Relaxed point defects in FeCuRh2 (Fm-3m)

Each is one defect in a periodic cell, named by the atoms that it adds and removes. Nearby atoms may have rearranged, and its site needn't be the most stable one. Unless it was free, the lattice is the bulk crystal's, which may come from another functional.

One Fe vacancy (Cu16Fe15Rh32, net moment 3.5 μB), relaxed in r2SCAN:
63
Lattice="5.9194 0 5.9194 -5.9194 5.9194 0 11.8331 -17.7638 17.7638" pbc="T T T"
Rh -1.435 1.46 1.435
Rh -4.459 4.485 1.435
Cu -2.938 2.981 2.938
Cu -0.004 -0.004 2.966
Rh 1.488 -1.474 4.431
Rh -1.474 1.488 4.431
Rh 1.445 1.445 4.474
Rh -1.435 4.485 4.459
Fe 2.969 -2.95 5.923
Cu 2.954 -0.004 5.923
Cu -0.004 2.954 5.923
Fe -0.045 -0.045 5.964
Rh 4.501 -1.419 7.338
Rh 4.446 -4.433 7.393
Rh 1.486 -1.474 7.393
Rh 1.488 1.488 7.394
Cu 2.992 -2.928 8.847
Fe 2.977 -5.887 8.862
Cu 5.913 -5.926 8.876
Fe 0.032 -2.942 8.862
Fe 5.916 -2.95 8.869
Fe 2.969 -0.004 8.869
Rh 7.41 -4.429 10.349
Rh 4.413 -7.425 10.355
Rh 7.403 -7.394 10.355
Rh 1.481 -4.438 10.358
Rh 4.445 -4.436 10.355
Rh 4.446 -1.474 10.353
Cu 5.919 -8.856 11.839
Cu 2.983 -5.92 11.839
Fe 5.926 -5.913 11.833
Cu 8.883 -5.926 11.845
Cu 5.913 -2.956 11.845
Fe 2.977 -2.942 11.806
Rh 7.397 -10.361 13.285
Rh 4.415 -7.423 13.343
Rh 7.403 -7.425 13.345
Rh 4.413 -4.436 13.345
Rh 7.403 -4.436 13.313
Rh 10.312 -7.446 13.366
Fe 8.834 -11.838 14.843
Fe 5.921 -8.924 14.843
Cu 5.919 -5.92 14.775
Cu 8.792 -8.966 14.885
Rh 10.354 -13.324 16.247
Rh 10.393 -10.361 16.281
Rh 7.397 -7.365 16.281
Rh 7.293 -10.465 16.384
Fe 8.886 -14.791 17.73
Cu 11.838 -14.76 17.759
Fe 11.81 -11.868 17.787
Cu 8.918 -11.84 17.759
Fe 8.834 -8.924 17.757
Rh 13.249 -16.348 19.185
Rh 10.348 -13.33 19.249
Rh 13.35 -13.324 19.243
Rh 10.354 -10.328 19.243
Fe 11.867 -14.791 20.711
Fe 8.886 -11.811 20.711
Cu 11.838 -11.84 20.679
Cu 14.736 -14.861 20.78
Rh 16.331 -16.348 22.267
Rh 13.249 -13.265 22.267
